Relaxed point defects in LaLuSe3 (Cmcm)

Each is one defect in a periodic cell, named by the atoms that it adds and removes. Nearby atoms may have rearranged, and its site needn't be the most stable one. Unless it was free, the lattice is the bulk crystal's, which may come from another functional.

One Se vacancy (La10Lu10Se29, charge +2), loosely relaxed in r2SCAN+rVV10:
49
Lattice="0 0 9.9605 -10.1404 -6.5279 0 10.1404 -6.5279 0" pbc="T T T"
Lu 0.005 -13.043 0.008
Lu -6.173 -6.515 0.003
Lu 6.185 -6.513 0
Se -4.054 -8.338 0.621
Se 4.061 -8.338 0.623
Se -2.006 -1.859 0.593
Se 2.011 -1.861 0.593
Se 0.001 -11.946 2.485
Se -6.02 -5.49 2.5
Se -2.016 -5.547 2.474
Se 2.02 -5.545 2.472
Se 6.024 -5.49 2.498
La 0.001 -3.366 2.459
La -4.017 -3.304 2.507
La 4.026 -3.304 2.506
La -2.122 -9.915 2.61
La 2.125 -9.917 2.609
Se 0.002 -8.358 4.185
Se -4.047 -8.396 4.425
Se 4.05 -8.398 4.424
Se -2.033 -1.872 4.356
Se 2.035 -1.874 4.353
Lu 0.002 -0.077 4.921
Lu -6.054 -6.549 4.989
Lu -2.017 -6.532 5.027
Lu 2.021 -6.533 5.026
Lu 6.055 -6.55 4.988
Se -2.051 -11.247 5.535
Se 2.054 -11.246 5.535
Se -4.036 -4.692 5.602
Se 0.003 -4.676 5.573
Se 4.039 -4.692 5.605
La 0.001 -9.946 7.274
La -2.017 -3.183 7.427
La 2.021 -3.182 7.43
La -4.03 -9.712 7.452
La 4.036 -9.712 7.452
Se -1.87 -7.671 7.535
Se 1.874 -7.671 7.535
Se -6.081 -7.573 7.484
Se 6.085 -7.573 7.481
Se 0.002 -1.01 7.457
Se -4.135 -4.599 9.343
Se 4.148 -4.591 9.343
Se -1.959 -11.094 9.409
Se 1.965 -11.096 9.406
Se 0.005 -4.765 9.373
Lu -2.258 -6.363 9.883
Lu 2.277 -6.358 9.879

One La vacancy (La9Lu10Se30, charge -3), relaxed in r2SCAN+rVV10:
49
Lattice="0 0 9.9605 -10.1404 -6.5279 0 10.1404 -6.5279 0" pbc="T T T"
Lu -6.091 -6.545 0.013
Lu -1.996 -6.493 0.002
Lu 2.001 -6.497 0.006
Lu 6.094 -6.543 0.013
Lu 0.002 -0.09 0.068
Se -4.075 -8.38 0.597
Se -0.001 -8.398 0.576
Se 4.077 -8.382 0.599
Se -2.06 -1.824 0.562
Se 2.062 -1.824 0.559
Se 0 -11.887 2.481
La -2.066 -9.747 2.489
La 2.065 -9.746 2.49
Se -1.94 -5.536 2.487
Se 1.941 -5.529 2.488
Se -6.056 -5.39 2.488
Se 6.054 -5.391 2.487
La -3.843 -3.364 2.487
La 3.847 -3.358 2.487
Se -4.074 -8.382 4.37
Se -0.002 -8.401 4.396
Se 4.077 -8.382 4.369
Se -2.066 -1.825 4.409
Se 2.063 -1.827 4.408
Lu 0 -0.097 4.888
Lu -6.093 -6.545 4.959
Lu -1.999 -6.49 4.974
Lu 1.999 -6.491 4.971
Lu 6.093 -6.543 4.962
Se -2.026 -11.213 5.585
Se 2.03 -11.213 5.58
Se -4.04 -4.682 5.604
Se 4.038 -4.681 5.603
Se 0.002 -4.701 5.687
La -4.053 -9.779 7.464
La 0.004 -9.818 7.461
La 4.051 -9.779 7.464
Se -2.021 -7.657 7.468
Se 2.025 -7.654 7.468
Se -6.024 -7.575 7.468
Se 6.023 -7.575 7.467
La -2.014 -3.185 7.47
La 2.016 -3.185 7.471
Se 0.002 -1.002 7.461
Se -2.027 -11.216 9.348
Se 2.03 -11.217 9.349
Se -4.035 -4.684 9.332
Se 0.002 -4.704 9.251
Se 4.037 -4.685 9.334

One La vacancy (La9Lu10Se30, charge -2, atomic moments summing to 0.6 μB), relaxed in r2SCAN+rVV10:
49
Lattice="0 0 9.9605 -10.1404 -6.5279 0 10.1404 -6.5279 0" pbc="T T T"
Lu -6.097 -6.542 0.021
Lu -2.055 -6.534 0.018
Lu 2.056 -6.535 0.019
Lu 6.103 -6.54 0.022
Lu 0 -0.083 0.071
Se -2.052 -1.841 0.536
Se 2.053 -1.84 0.534
Se -4.076 -8.388 0.608
Se -0.001 -8.388 0.572
Se 4.078 -8.385 0.61
Se 0 -11.905 2.484
La -2.053 -9.772 2.488
La 2.055 -9.771 2.488
Se -1.841 -5.484 2.486
Se 1.843 -5.482 2.485
Se -6.042 -5.393 2.487
Se 6.044 -5.394 2.488
La -3.837 -3.365 2.486
La 3.839 -3.362 2.486
Se -4.075 -8.386 4.354
Se -0.001 -8.39 4.396
Se 4.079 -8.385 4.355
Se -2.055 -1.846 4.439
Se 2.053 -1.844 4.436
Lu 0 -0.09 4.892
Lu -6.1 -6.542 4.952
Lu -2.055 -6.53 4.954
Lu 2.056 -6.531 4.951
Lu 6.104 -6.541 4.955
Se -2.028 -11.211 5.582
Se 2.03 -11.216 5.576
Se -4.041 -4.677 5.59
Se 4.04 -4.681 5.589
Se 0.001 -4.764 5.906
La -4.042 -9.796 7.465
La 0.007 -9.823 7.461
La 4.032 -9.795 7.465
Se -2.022 -7.663 7.465
Se 2.024 -7.656 7.464
Se -5.956 -7.533 7.467
Se 5.954 -7.534 7.468
La -2.084 -3.076 7.472
La 2.085 -3.08 7.471
Se 0.002 -0.97 7.465
Se 0 -4.763 9.038
Se -4.037 -4.677 9.344
Se 4.038 -4.681 9.348
Se -2.026 -11.211 9.356
Se 2.03 -11.217 9.359

One Lu vacancy (La10Lu9Se30, charge -3), relaxed in r2SCAN+rVV10:
49
Lattice="0 0 9.9605 -10.1404 -6.5279 0 10.1404 -6.5279 0" pbc="T T T"
Lu -6.166 -6.532 0.002
Lu 6.168 -6.531 0
Se -0.001 -8.373 0.611
Se -4.055 -8.348 0.625
Se 4.055 -8.347 0.625
Se -2.127 -1.906 0.584
Se 2.122 -1.9 0.587
La -0.002 -3.106 2.297
Se -0.001 -12.057 2.419
La -4.041 -3.281 2.441
La 4.041 -3.276 2.438
La -1.983 -9.927 2.456
La 1.984 -9.928 2.457
Se -6.044 -5.467 2.499
Se 6.043 -5.466 2.497
Se -1.968 -5.405 2.485
Se 1.969 -5.401 2.484
Se -4.041 -8.378 4.347
Se -0.001 -8.372 4.326
Se 4.042 -8.377 4.348
Se -2.043 -1.844 4.355
Se 2.041 -1.842 4.354
Lu -6.068 -6.53 4.98
Lu -2.016 -6.529 4.979
Lu 2.016 -6.529 4.977
Lu 6.069 -6.53 4.979
Lu 10.139 -6.527 4.979
Se -2.046 -11.211 5.597
Se 2.046 -11.214 5.594
Se -4.042 -4.68 5.603
Se 0 -4.687 5.629
Se 4.044 -4.681 5.602
La -4.043 -9.777 7.511
La 4.04 -9.777 7.51
Se -1.965 -7.658 7.47
Se 1.967 -7.654 7.469
Se -6.045 -7.59 7.465
Se 6.043 -7.59 7.463
La -1.987 -3.129 7.495
La 1.984 -3.133 7.497
Se 0 -1.003 7.537
La 0.003 -9.956 7.651
Se -4.059 -4.713 9.326
Se -0.001 -4.687 9.339
Se 4.059 -4.717 9.326
Se -2.126 -11.158 9.362
Se 2.129 -11.157 9.365
Lu -2.056 -6.529 9.956
Lu 2.057 -6.53 9.958

One Lu vacancy (La10Lu9Se30, charge -2, atomic moments summing to 0.7 μB), relaxed in r2SCAN+rVV10:
49
Lattice="0 0 9.9605 -10.1404 -6.5279 0 10.1404 -6.5279 0" pbc="T T T"
Lu -6.154 -6.53 0.004
Se -4.053 -8.354 0.622
Se 0 -8.376 0.606
Se 4.053 -8.354 0.624
Se -2.119 -1.891 0.59
Se 2.114 -1.89 0.591
La -0.002 -3.12 2.293
Se -0.001 -12.076 2.41
La -4.036 -3.287 2.436
La 4.038 -3.286 2.433
La -1.983 -9.912 2.457
La 1.983 -9.915 2.458
Se -6.058 -5.467 2.501
Se 6.058 -5.466 2.495
Se -1.969 -5.413 2.484
Se 1.968 -5.411 2.484
Se -4.044 -8.378 4.341
Se 0 -8.374 4.326
Se 4.043 -8.38 4.342
Se -2.036 -1.839 4.347
Se 2.035 -1.841 4.344
Lu -6.065 -6.529 4.984
Lu -2.017 -6.529 4.979
Lu 2.017 -6.529 4.977
Lu 6.063 -6.529 4.979
Lu 0.001 -0.001 4.978
Se -2.037 -11.217 5.604
Se 2.037 -11.215 5.604
Se -4.044 -4.677 5.608
Se 0.001 -4.685 5.628
Se 4.042 -4.678 5.608
La -4.038 -9.773 7.514
La 4.039 -9.77 7.515
Se -6.058 -7.591 7.468
Se -1.967 -7.649 7.47
Se 1.967 -7.648 7.469
Se 6.06 -7.591 7.463
La -1.982 -3.145 7.496
La 1.983 -3.145 7.496
Se 0.001 -0.983 7.545
La 0 -9.942 7.655
Se -4.054 -4.708 9.327
Se 0.001 -4.685 9.345
Se 4.054 -4.707 9.328
Se -2.116 -11.17 9.359
Se 2.119 -11.168 9.358
Lu -2.054 -6.53 9.957
Lu 2.056 -6.531 9.957
Lu 6.153 -6.528 9.959

One interstitial Se atom (La10Lu10Se31, charge -2), loosely relaxed in r2SCAN+rVV10:
51
Lattice="0 0 9.9605 -10.1404 -6.5279 0 10.1404 -6.5279 0" pbc="T T T"
Se 4.056 -8.723 0.226
Lu 2.194 -6.556 0.159
Lu 5.922 -6.554 0.157
Se -4.037 -8.346 0.581
Se 0.099 -8.335 0.55
Se -2.125 -1.806 0.554
Se 2.007 -1.816 0.581
Se 0.037 -11.932 2.467
La 2.098 -9.828 2.469
La -1.896 -9.527 2.454
Se 4.057 -6.743 2.464
Se -6.082 -5.482 2.462
Se -2.065 -5.4 2.465
Se 1.521 -5.189 2.475
Se 6.589 -5.187 2.478
La 4.054 -3.591 2.474
La -4.122 -3.296 2.468
La -0.13 -2.997 2.459
Se -4.036 -8.353 4.34
Se 2.007 -1.823 4.34
Se 0.095 -8.347 4.375
Se -2.123 -1.816 4.378
Se 4.055 -8.718 4.711
Lu 2.185 -6.557 4.783
Lu 5.924 -6.558 4.785
Lu -6.083 -6.587 4.946
Lu -0.049 -13.005 4.977
Lu -1.98 -6.482 4.972
Se 2.001 -11.272 5.59
Se -2.01 -11.175 5.599
Se -4.028 -4.743 5.589
Se -0.016 -4.651 5.593
Se 4.057 -4.637 5.554
La -4.012 -9.812 7.449
La 4.053 -9.827 7.448
La 0.049 -9.713 7.444
Se -6.082 -7.656 7.443
Se -2.019 -7.619 7.445
Se 6.069 -7.492 7.447
La 1.985 -3.283 7.448
La -2.073 -3.184 7.443
Se -0.006 -1.09 7.447
Se 2.043 -7.487 7.451
Se 2.001 -11.272 9.292
Se -2.014 -11.165 9.317
Se -4.028 -4.743 9.291
Se -0.013 -4.643 9.315
Se 4.058 -4.633 9.35
Lu -0.048 -13.001 9.914
Lu -6.083 -6.587 9.935
Lu -1.979 -6.474 9.915

One interstitial Se atom (La10Lu10Se31, charge -1, atomic moments summing to 0.6 μB), loosely relaxed in r2SCAN+rVV10:
51
Lattice="0 0 9.9605 -10.1404 -6.5279 0 10.1404 -6.5279 0" pbc="T T T"
Lu 2.086 -6.516 0.022
Se 4.08 -8.575 0.259
Se -2.086 -1.808 0.538
Se -4.039 -8.349 0.58
Se 0.069 -8.341 0.557
Se 2.019 -1.814 0.572
Se 1.654 -5.182 2.422
Se 6.417 -5.227 2.411
La -4.102 -3.294 2.447
Se 0.024 -11.939 2.461
La 2.1 -9.813 2.463
La -1.921 -9.622 2.461
Se -6.076 -5.483 2.469
Se -2.032 -5.397 2.462
La 4.049 -3.4 2.466
La -0.109 -3.039 2.459
Se 3.954 -7.003 2.868
Se -4.043 -8.347 4.333
Se 2.015 -1.806 4.339
Se 0.078 -8.352 4.362
Se -2.114 -1.812 4.356
Se 4.101 -8.886 4.691
Lu 5.941 -6.538 4.813
Lu 2.109 -6.515 4.852
Lu -0.058 -13.008 4.967
Lu -6.08 -6.551 4.965
Lu -1.981 -6.491 4.963
Se 1.996 -11.275 5.623
Se -2.044 -11.18 5.556
Se -4.014 -4.754 5.639
Se 0 -4.646 5.561
Se 4.052 -4.616 5.581
La -4.025 -9.769 7.421
La 0.031 -9.729 7.421
Se -2.011 -7.607 7.443
Se 2.046 -7.531 7.427
Se 6.076 -7.533 7.401
La -2.042 -3.203 7.428
La 1.997 -3.241 7.432
Se -0.007 -1.073 7.44
La 4.055 -9.827 7.522
Se -6.081 -7.625 7.453
Se -2.009 -11.173 9.284
Se 2.01 -11.232 9.332
Se -4.024 -4.71 9.326
Se -0.006 -4.657 9.287
Se 4.061 -4.652 9.372
Lu -0.021 -13.011 9.917
Lu -6.075 -6.557 9.943
Lu -1.992 -6.49 9.925
Lu 6.054 -6.51 9.938

One interstitial La atom (La11Lu10Se30, charge +3), loosely relaxed in r2SCAN+rVV10:
51
Lattice="0 0 9.9605 -10.1404 -6.5279 0 10.1404 -6.5279 0" pbc="T T T"
Se 4.057 -8.511 0.485
Se -4.048 -8.38 0.542
Se 0.004 -8.381 0.539
Se -2.036 -1.854 0.54
Se 2.02 -1.851 0.543
La 4.056 -6.515 2.436
Se -0.06 -12.016 2.459
La 1.997 -10 2.461
La -1.936 -9.614 2.46
Se -6.084 -5.588 2.458
Se -1.968 -5.49 2.46
Se 1.601 -5.379 2.47
Se 6.512 -5.381 2.467
La -4.023 -3.474 2.462
La -0.093 -3.085 2.458
La 4.055 -2.977 2.466
Se 4.056 -8.491 4.432
Se -4.046 -8.374 4.371
Se 0.012 -8.375 4.373
Se -2.039 -1.849 4.372
Se 2.015 -1.845 4.37
Lu 0.029 -13.026 4.971
Lu -6.084 -6.52 4.985
Lu -2.058 -6.501 4.975
Lu 1.811 -6.486 5.091
Lu 6.303 -6.487 5.089
Se 4.058 -4.764 5.349
Se 2.034 -11.203 5.542
Se -4.062 -4.676 5.543
Se -1.976 -11.151 5.604
Se -0.052 -4.623 5.601
La 4.053 -9.895 7.439
La -4.038 -9.727 7.436
La 0.031 -9.726 7.432
Se -6.083 -7.629 7.438
Se -2.029 -7.607 7.438
Se 2.142 -7.636 7.442
Se 5.97 -7.637 7.439
La -2.055 -3.195 7.435
La 2.009 -3.197 7.436
Se 0.004 -1.074 7.437
Se 2.035 -11.209 9.332
Se -1.965 -11.148 9.277
Se -4.066 -4.679 9.331
Se -0.059 -4.621 9.28
Se 4.058 -4.773 9.553
Lu 1.797 -6.486 9.793
Lu 6.318 -6.484 9.789
Lu -10.104 -6.506 9.908
Lu -6.084 -6.528 9.894
Lu -2.066 -6.502 9.905

Se in place of one La atom (La9Lu10Se31, charge +1), loosely relaxed in r2SCAN+rVV10:
50
Lattice="0 0 9.9605 -10.1404 -6.5279 0 10.1404 -6.5279 0" pbc="T T T"
Lu -6.101 -6.49 0.006
Lu 6.109 -6.494 0.007
Lu 0.01 -0.086 0.069
Se -2.059 -1.836 0.528
Se 2.073 -1.839 0.526
Se -4.029 -8.313 0.64
Se 0.007 -8.307 0.588
Se 4.035 -8.315 0.643
Se 0.007 -11.926 2.471
La -2.031 -9.819 2.474
La 2.043 -9.819 2.475
Se -5.972 -5.383 2.481
Se -1.861 -5.431 2.471
Se 1.872 -5.428 2.473
Se 5.979 -5.383 2.481
La -3.957 -3.189 2.458
La 3.967 -3.186 2.456
Se 0.005 -4.094 3.207
Se -4.059 -8.354 4.317
Se 4.068 -8.357 4.319
Se 0.007 -8.307 4.34
Se -2.045 -1.858 4.429
Se 2.054 -1.861 4.425
Lu -6.089 -6.495 4.95
Lu 0.007 -0.064 4.878
Lu -2.102 -6.588 5.026
Lu 2.116 -6.587 5.029
Lu 6.097 -6.498 4.951
Se -2.028 -11.205 5.532
Se 2.038 -11.198 5.537
Se -4.009 -4.652 5.564
Se 4.021 -4.649 5.569
Se 0.006 -4.776 6.097
Se 2.014 -7.751 7.436
Se -2.005 -7.747 7.433
La -4.043 -9.852 7.452
La -0.003 -9.931 7.458
La 4.065 -9.847 7.451
Se -5.859 -7.48 7.457
Se 5.873 -7.476 7.456
La -2.148 -2.94 7.487
La 2.155 -2.939 7.486
Se 0.005 -0.904 7.453
Se 0.005 -4.817 8.701
Se -2.028 -11.195 9.381
Se 2.039 -11.184 9.372
Se -4.005 -4.647 9.368
Se 4.019 -4.644 9.366
Lu -2.063 -6.588 9.822
Lu 2.076 -6.585 9.824

Se in place of one La atom (La9Lu10Se31, charge -1), loosely relaxed in r2SCAN+rVV10:
50
Lattice="0 0 9.9605 -10.1404 -6.5279 0 10.1404 -6.5279 0" pbc="T T T"
Lu -6.074 -6.521 0
Lu -0.004 -0.104 0.059
Se -2.092 -1.827 0.543
Se 2.085 -1.824 0.544
Se -0.004 -8.378 0.623
Se -4.025 -8.34 0.644
Se 4.021 -8.339 0.642
Se -0.003 -11.961 2.483
La -2.043 -9.842 2.489
La 2.038 -9.84 2.489
Se -5.971 -5.395 2.49
Se -1.829 -5.358 2.491
Se 1.824 -5.354 2.49
Se 5.967 -5.396 2.487
Se -0.004 -3.837 2.508
La -3.967 -3.179 2.481
La 3.964 -3.178 2.484
Se -4.021 -8.326 4.313
Se 4.019 -8.328 4.312
Se -0.004 -8.38 4.352
Se -2.093 -1.826 4.415
Se 2.087 -1.825 4.415
Lu -0.002 -0.11 4.901
Lu -6.077 -6.518 4.977
Lu 6.074 -6.519 4.975
Lu -1.99 -6.526 5.056
Lu 1.987 -6.527 5.052
Se -2.037 -11.214 5.568
Se 2.032 -11.216 5.565
Se -4.031 -4.667 5.587
Se 4.026 -4.669 5.585
Se -0.001 -4.789 5.785
La 0.001 -9.88 7.461
La -4.074 -9.82 7.468
La 4.061 -9.818 7.47
Se -2.024 -7.715 7.469
Se 2.018 -7.71 7.468
Se -5.99 -7.58 7.468
Se 5.984 -7.581 7.464
La -2.029 -3.163 7.473
La 2.027 -3.166 7.473
Se -0.001 -0.997 7.462
Se -0.003 -4.789 9.18
Se -4.029 -4.673 9.347
Se 4.025 -4.676 9.348
Se -2.036 -11.217 9.361
Se 2.032 -11.223 9.364
Lu -1.99 -6.53 9.884
Lu 1.985 -6.53 9.885
Lu 6.072 -6.52 9.958

Se in place of one La atom (La9Lu10Se31, charge -3), loosely relaxed in r2SCAN+rVV10:
50
Lattice="0 0 9.9605 -10.1404 -6.5279 0 10.1404 -6.5279 0" pbc="T T T"
Lu -6.119 -6.509 0.025
Lu 6.07 -6.49 0.009
Lu -0.024 -0.029 0.101
Se -0.024 -8.351 0.523
Se 4.106 -8.421 0.51
Se -4.121 -8.364 0.566
Se -2.084 -1.772 0.578
Se 2.038 -1.764 0.561
Se 2.689 -6.264 2.26
Se -0.015 -11.782 2.487
La -2.091 -9.644 2.476
La 2.061 -9.642 2.486
Se -2.131 -5.635 2.492
Se -6.103 -5.329 2.486
Se 6.109 -5.326 2.486
La 3.796 -3.357 2.545
La -3.87 -3.331 2.494
Se 1.153 -4.568 2.916
Se -4.127 -8.355 4.395
Se 4.105 -8.412 4.442
Se -0.031 -8.314 4.359
Se -2.071 -1.79 4.407
Se 2.037 -1.721 4.463
Lu 6.079 -6.523 4.949
Lu 10.102 -6.549 4.883
Lu 1.925 -6.356 4.873
Lu -6.108 -6.479 4.956
Lu -2.054 -6.455 5.021
Se -2.062 -11.156 5.581
Se 1.995 -11.159 5.572
Se -4.053 -4.639 5.621
Se 4.002 -4.648 5.577
Se -0.134 -4.668 5.874
Se 2.004 -7.657 7.315
La 4.038 -9.778 7.438
La -0.03 -9.826 7.451
La -4.096 -9.749 7.454
Se -2.046 -7.662 7.47
Se -6.038 -7.508 7.469
Se 5.979 -7.512 7.467
La -2.056 -3.097 7.53
La 1.973 -3.082 7.49
Se -0.041 -0.903 7.477
Se -2.059 -11.171 9.343
Se 2.006 -11.172 9.344
Se -4.055 -4.651 9.33
Se 3.981 -4.651 9.293
Se -0.033 -4.643 9.349
Lu 1.896 -6.511 9.695
Lu -2.054 -6.469 9.936

Se in place of one La atom (La9Lu10Se31, charge -5), relaxed in r2SCAN+rVV10:
50
Lattice="0 0 9.9605 -10.1404 -6.5279 0 10.1404 -6.5279 0" pbc="T T T"
Lu 6.032 -6.498 0.029
Se 2.373 -1.852 0.123
Lu 0.07 -0.422 0.384
Se -2.27 -1.865 0.46
Se -4.05 -8.372 0.575
Se -0.023 -8.427 0.562
Se 4.049 -8.41 0.579
Se -0.063 -11.732 2.491
La -2.168 -9.719 2.485
La 2.03 -9.685 2.488
Se 1.93 -5.754 2.489
Se -1.996 -5.592 2.484
Se -6.106 -5.416 2.488
Se 5.855 -5.288 2.483
La -3.884 -3.384 2.487
La 3.423 -3.261 2.493
Se 0.429 -2.165 2.497
Se -4.045 -8.374 4.397
Se -0.023 -8.435 4.406
Se 4.048 -8.409 4.385
Se -2.276 -1.86 4.502
Lu 0.071 -0.427 4.592
Lu 6.037 -6.493 4.942
Se 2.386 -1.843 4.858
Lu -5.944 -6.459 5.004
Lu -1.969 -6.511 4.999
Lu 1.977 -6.531 5.026
Se -2.05 -11.277 5.547
Se 2.052 -11.267 5.552
Se 3.991 -4.726 5.629
Se -3.969 -4.646 5.63
Se 0.004 -4.697 5.676
La -0.007 -10.071 7.462
La -4.009 -9.815 7.467
La 4.026 -9.802 7.463
Se -1.922 -7.752 7.463
Se 1.94 -7.775 7.467
Se -5.772 -7.503 7.47
Se 5.935 -7.543 7.463
La -1.997 -3.078 7.463
La 2.08 -3.127 7.464
Se -0.007 -0.923 7.468
Se 0.01 -4.702 9.257
Se 3.993 -4.728 9.289
Se -3.971 -4.644 9.298
Se -2.045 -11.282 9.391
Se 2.045 -11.27 9.385
Lu -5.949 -6.461 9.926
Lu -1.974 -6.512 9.929
Lu 1.978 -6.532 9.911

Se in place of one La atom (La9Lu10Se31, charge -2, atomic moments summing to 0.7 μB), loosely relaxed in r2SCAN+rVV10:
50
Lattice="0 0 9.9605 -10.1404 -6.5279 0 10.1404 -6.5279 0" pbc="T T T"
Lu -6.132 -6.499 0.043
Lu 6.083 -6.483 0.015
Lu -0.021 -0.028 0.103
Se 4.083 -8.37 0.548
Se -0.035 -8.325 0.524
Se -4.13 -8.366 0.573
Se -2.074 -1.786 0.555
Se 2.032 -1.785 0.557
Se 2.639 -6.252 2.302
Se -0.014 -11.797 2.487
La -2.086 -9.674 2.468
La 2.05 -9.652 2.484
Se -2.11 -5.599 2.471
Se -6.095 -5.32 2.49
Se 6.094 -5.341 2.493
La -3.88 -3.311 2.493
La 3.792 -3.366 2.551
Se 1.081 -4.559 2.939
Se -4.131 -8.362 4.374
Se 4.109 -8.416 4.45
Se -0.029 -8.319 4.362
Se -2.049 -1.816 4.438
Se 2.046 -1.725 4.488
Lu -6.107 -6.471 4.949
Lu 10.11 -6.541 4.884
Lu 1.978 -6.427 4.923
Lu -2.096 -6.512 4.976
Lu 6.095 -6.524 4.957
Se -2.062 -11.156 5.576
Se 1.997 -11.157 5.564
Se 4.005 -4.651 5.574
Se -4.03 -4.641 5.603
Se -0.041 -4.726 5.944
Se 2.013 -7.69 7.339
La 4.034 -9.815 7.433
La -0.03 -9.841 7.455
La -4.086 -9.75 7.453
Se -2.037 -7.657 7.451
Se -5.984 -7.459 7.474
Se 5.926 -7.495 7.472
La -2.103 -3.015 7.5
La 2.047 -2.994 7.491
Se -0.035 -0.883 7.477
Se -0.052 -4.674 9.127
Se -4.067 -4.629 9.339
Se 3.978 -4.646 9.311
Se -2.059 -11.165 9.352
Se 2.005 -11.164 9.358
Lu 1.914 -6.514 9.702
Lu -2.116 -6.497 9.929

Se in place of one La atom (La9Lu10Se31, charge -4, atomic moments summing to 0.7 μB), loosely relaxed in r2SCAN+rVV10:
50
Lattice="0 0 9.9605 -10.1404 -6.5279 0 10.1404 -6.5279 0" pbc="T T T"
Lu -6.017 -6.508 0
Lu 0.008 -0.337 0.327
Se -2.28 -1.89 0.389
Se 2.294 -1.89 0.389
Se -4.047 -8.397 0.574
Se 0.005 -8.402 0.554
Se 4.055 -8.397 0.573
Se 0.006 -11.712 2.49
La -2.063 -9.674 2.488
La 2.072 -9.67 2.488
Se -1.986 -5.619 2.485
Se 1.996 -5.622 2.486
Se -6.071 -5.387 2.494
Se 6.079 -5.387 2.486
La -3.856 -3.392 2.484
La 3.863 -3.396 2.482
Se 0.008 -2.102 2.516
Se -4.046 -8.396 4.387
Se 0.004 -8.407 4.415
Se 4.053 -8.399 4.391
Se -2.294 -1.884 4.574
Se 2.309 -1.884 4.573
Lu 0.01 -0.335 4.658
Lu -6.016 -6.502 4.986
Lu -1.977 -6.503 5.003
Lu 1.988 -6.502 5.005
Lu 6.028 -6.503 4.978
Se -2.027 -11.278 5.56
Se 2.037 -11.273 5.558
Se -4.006 -4.692 5.622
Se 4.017 -4.692 5.625
Se 0.005 -4.689 5.673
La 0.003 -10.005 7.46
La -4.008 -9.811 7.463
La 4.023 -9.816 7.464
Se -1.959 -7.731 7.464
Se 1.971 -7.735 7.465
Se -5.921 -7.56 7.473
Se 5.933 -7.56 7.466
La -2.026 -3.127 7.462
La 2.032 -3.126 7.462
Se 0.002 -0.962 7.466
Se -4.007 -4.696 9.304
Se 0.005 -4.694 9.255
Se 4.02 -4.695 9.301
Se -2.02 -11.283 9.377
Se 2.03 -11.281 9.376
Lu -1.975 -6.504 9.927
Lu 1.988 -6.503 9.927
Lu 6.03 -6.508 9.954

Se in place of one Lu atom (La10Lu9Se31, charge +1), loosely relaxed in r2SCAN+rVV10:
50
Lattice="0 0 9.9605 -10.1404 -6.5279 0 10.1404 -6.5279 0" pbc="T T T"
Lu -6.03 -6.542 0.009
Lu -2.011 -6.538 0.005
Lu 2.015 -6.539 0.005
Lu 6.039 -6.535 0.005
Se 0.009 -0.023 0.001
Se -1.971 -1.814 0.518
Se 1.966 -1.813 0.51
Se -4.041 -8.431 0.604
Se 0.002 -8.377 0.621
Se 4.042 -8.435 0.6
Se 0.001 -12.089 2.431
La -2.012 -9.855 2.501
La 2.015 -9.855 2.504
Se -6.07 -5.477 2.503
Se -2.027 -5.452 2.496
Se 6.072 -5.477 2.501
Se 2.027 -5.45 2.495
La -4.059 -3.32 2.541
La -0.001 -3.303 2.491
La 4.063 -3.321 2.546
Se -4.052 -8.397 4.374
Se 0 -8.396 4.383
Se 4.054 -8.396 4.373
Se -2.015 -1.858 4.394
Se 2.017 -1.858 4.392
Lu -6.073 -6.543 4.991
Lu -2.018 -6.541 4.985
Lu 2.02 -6.542 4.983
Lu 6.077 -6.544 4.989
Lu 0.002 -0.007 4.988
Se -2.02 -11.22 5.578
Se 2.023 -11.221 5.58
Se -4.052 -4.687 5.603
Se 0.001 -4.688 5.599
Se 4.055 -4.689 5.602
La -4.058 -9.766 7.441
La 4.061 -9.764 7.439
La 0 -9.784 7.486
Se -6.069 -7.607 7.481
Se -2.025 -7.63 7.477
Se 2.026 -7.629 7.476
Se 6.071 -7.605 7.478
La -2.018 -3.228 7.475
La 2.02 -3.231 7.469
Se 0.005 -0.998 7.548
Se 0.002 -4.698 9.354
Se -4.038 -4.641 9.383
Se 4.038 -4.64 9.384
Se -1.979 -11.259 9.451
Se 1.98 -11.263 9.457

Se in place of one Lu atom (La10Lu9Se31, charge -1), relaxed in r2SCAN+rVV10:
50
Lattice="0 0 9.9605 -10.1404 -6.5279 0 10.1404 -6.5279 0" pbc="T T T"
Se -2.199 -1.986 0.506
Se 2.191 -1.978 0.512
Se -4.087 -8.312 0.601
Se -0.003 -8.344 0.559
Se 4.094 -8.312 0.602
Se 0.004 -0.69 1.047
La -2.055 -9.751 2.377
La 2.057 -9.744 2.376
Se -6.119 -5.45 2.481
Se -2.056 -5.498 2.464
Se 2.055 -5.493 2.466
Se 6.12 -5.451 2.481
La -0.004 -3.364 2.474
La -4.068 -3.317 2.529
La 4.075 -3.317 2.529
Se 0.007 -11.892 2.629
Se -0.002 -8.398 4.282
Se -2.025 -1.84 4.333
Se 2.024 -1.842 4.329
Se -4.059 -8.38 4.353
Se 4.067 -8.38 4.353
Lu -2.022 -6.562 4.964
Lu 2.023 -6.567 4.964
Lu -6.098 -6.505 4.975
Lu 6.102 -6.501 4.978
Lu 0.001 -0.071 5.14
Se 0.004 -4.703 5.538
Se -2.018 -11.208 5.606
Se 2.025 -11.214 5.601
Se -4.052 -4.689 5.569
Se 4.05 -4.691 5.572
Se -1.959 -7.653 7.443
Se 1.962 -7.645 7.445
Se 6.062 -7.586 7.45
La -2 -3.173 7.391
La 2.001 -3.173 7.39
La -4.032 -9.755 7.49
La 4.026 -9.753 7.486
Se -6.063 -7.588 7.45
La 0.009 -9.946 7.648
Se 0.001 -1.069 7.6
Se 0.003 -4.678 9.313
Se -4.03 -4.642 9.309
Se 4.026 -4.64 9.321
Se 2.122 -11.151 9.392
Se -2.112 -11.149 9.389
Lu -6.085 -6.458 9.919
Lu -2.041 -6.502 9.894
Lu 2.045 -6.505 9.9
Lu 6.097 -6.456 9.92
